Relaxed point defects in Cu2ZnSiTe4 (I-4)

Each is one defect in a periodic cell, named by the atoms that it adds and removes. Nearby atoms may have rearranged, and its site needn't be the most stable one. Unless it was free, the lattice is the bulk crystal's, which may come from another functional.

One Te vacancy (Cu12Si6Te23Zn6, charge +2), relaxed in r2SCAN+rVV10:
47
Lattice="2.9774 -8.9322 -5.905 2.9774 8.9322 -5.905 8.9322 -2.9774 5.905" pbc="T T T"
Cu 5.944 2.971 -8.863
Cu 6.001 -2.957 -8.845
Te 7.523 -4.447 -7.404
Te 4.454 -1.544 -7.391
Te 10.361 -1.5 -7.414
Te 7.484 1.533 -7.404
Te 4.433 4.451 -7.409
Zn 5.944 -5.905 -5.942
Cu 2.989 -2.974 -5.903
Cu 8.902 -2.941 -5.909
Zn 5.912 0.068 -5.935
Te 10.364 1.583 -4.454
Te 7.463 -7.419 -4.406
Te 4.418 -4.433 -4.414
Te 10.357 -4.433 -4.439
Te 7.411 -1.508 -4.433
Te 13.418 -1.526 -4.426
Te 4.419 1.571 -4.408
Te 7.398 4.435 -4.405
Te 4.437 7.489 -4.434
Cu 9.278 -0.327 -3.272
Si 5.944 -8.903 -2.965
Si 5.948 -2.991 -2.971
Si 11.946 -3.019 -2.977
Cu 2.948 0.061 -3.002
Cu 8.938 -5.935 -2.931
Si 6.017 2.895 -2.887
Te 4.512 -1.405 -1.567
Te 10.425 4.494 -1.573
Te 10.463 -7.401 -1.485
Te 7.383 -4.493 -1.492
Te 10.523 -1.534 -1.474
Te 1.437 1.446 -1.458
Zn 2.982 -2.917 -0.068
Cu 11.916 0.017 -0.062
Zn 8.908 -8.922 -0.025
Cu 5.888 -5.886 0.002
Zn 8.931 -3.017 -0.03
Cu 11.853 5.928 -0.019
Cu 5.693 -0.272 0.279
Zn 9.253 3.186 0.278
Te 10.461 -4.508 1.483
Te 7.463 -1.481 1.495
Te 10.532 1.374 1.554
Si 8.947 -5.962 2.921
Cu 5.891 -2.954 2.903
Si 8.918 -0.01 2.995

One Te vacancy (Cu12Si6Te23Zn6, charge +1, atomic moments summing to 0.7 μB), relaxed in r2SCAN+rVV10:
47
Lattice="2.9774 -8.9322 -5.905 2.9774 8.9322 -5.905 8.9322 -2.9774 5.905" pbc="T T T"
Cu 5.943 2.976 -8.866
Cu 5.991 -2.97 -8.85
Te 7.525 -4.469 -7.437
Te 4.446 -1.53 -7.403
Te 10.352 -1.502 -7.421
Te 7.473 1.527 -7.399
Te 4.433 4.464 -7.408
Zn 5.956 -5.899 -5.954
Cu 3.014 2.986 -5.951
Cu 2.992 -2.971 -5.905
Cu 8.887 -2.961 -5.933
Zn 5.887 0.07 -5.911
Te 10.359 1.577 -4.458
Te 7.451 -7.432 -4.41
Te 4.428 -4.43 -4.416
Te 10.357 -4.417 -4.438
Te 7.41 -1.513 -4.449
Te 13.411 -1.524 -4.425
Te 4.458 1.596 -4.386
Te 7.39 4.417 -4.404
Te 4.427 7.493 -4.444
Cu 9.24 -0.309 -3.261
Si 5.926 -8.908 -2.965
Si 5.951 -2.982 -2.968
Si 11.928 -2.998 -2.96
Cu 2.965 0.071 -3.014
Cu 8.935 -5.94 -2.944
Si 6.14 2.796 -2.777
Te 4.51 -1.407 -1.565
Te 10.414 4.501 -1.58
Te 10.46 -7.398 -1.485
Te 7.385 -4.486 -1.498
Te 10.5 -1.495 -1.467
Te 1.437 1.455 -1.472
Zn 8.906 -8.927 -0.026
Cu 5.889 -5.887 -0.004
Zn 8.941 -3.016 -0.027
Zn 3.004 -2.931 -0.039
Cu 11.851 5.937 -0.027
Cu 5.701 -0.277 0.276
Zn 9.241 3.189 0.274
Te 10.458 -4.509 1.487
Te 7.475 -1.474 1.492
Te 10.517 1.376 1.532
Si 8.939 -5.965 2.926
Cu 5.879 -2.951 2.877
Si 8.922 0.001 2.993
